TaTi2AlB8 (P6/mmm)

TaTi2AlB8 was derived from TaNb2AlB8 (P6/mmm; itself a constructed crystal) by replacing Nb by Ti.

Method
The geometry is from r2SCAN (our DFT code, 500 eV cutoff) under symmetry constraints. Values from PBEsol (our DFT code) follow a separate relaxation.

Computing times, on virtual CPUs of a shared Intel Xeon server
Method | k-points | One run
r2SCAN (our DFT code) | 11×11×2 | 47 s on 1 CPU
PBEsol (our DFT code) | 11×11×2 | 28 s on 1 CPU
MS-PBEl (VASP) | 11×11×2 | not given
MS2 (GPAW) | 11×11×2 | not given
HSE06 (our DFT code) | 10×10×2 | 78 s on 2 CPUs
HISS+SOC (our DFT code) | 10×10×2 | 2.6 min on 8 CPUs
One run is the wall time to compute the 12-atom cell from scratch, at fixed geometry with those k-points, plus any analysis of its bands, orbitals and charges, which differs between methods.

The resistivity is only the part that phonons cause in a perfect, ordered crystal, by the Boltzmann equation with harmonic phonons and no thermal expansion. In tests, half of 74 compounds measured 1.1 to 2 times r2SCAN's value, or 1.2 to 2.1 times PBEsol's, in part from their defects. A quarter measured more, carbides often several times as much, and a few about a third less than was computed. Spin-orbit coupling is left out, and can matter with Ta: in tests with Ta, W, Re, Ir and Pt, leaving it out put the resistivity 4 to 36% low. The mean over directions is the inverse of the mean conductivity, and is near a polycrystal's value.

Structure
The crystal is hexagonal (P6/mmm). Its primitive cell in extended XYZ format, in Å:
12
Lattice="3.0255 0 0 -1.5128 2.6202 0 0 0 13.1311" pbc="T T T"
B 0 1.747 1.689
B 1.513 0.873 11.442
B 1.513 0.873 1.689
B 0 1.747 11.442
B 0 1.747 4.947
B 1.513 0.873 8.184
B 1.513 0.873 4.947
B 0 1.747 8.184
Al 0 0 6.566
Ti 0 0 3.249
Ti 0 0 9.882
Ta 0 0 0

Stability
At 0 K, r2SCAN finds no imaginary vibration in a supercell of 600 atoms.

Properties
Property | Method and value
Formation energy (eV/atom) | r2SCAN gives −0.736, PBEsol gives −0.752
Volume per atom (Å³) | r2SCAN gives 8.67, PBEsol gives 8.58
Resistivity from phonons at 300 K (mean over directions), in μΩ cm | r2SCAN gives 15.7, PBEsol gives 14.4
Bulk modulus (GPa) | PBEsol gives 250

It has no band gap in r2SCAN, and the states at the Fermi level are mainly Ti d, B p and Ta d. It has none in HSE06 or HISS+SOC either.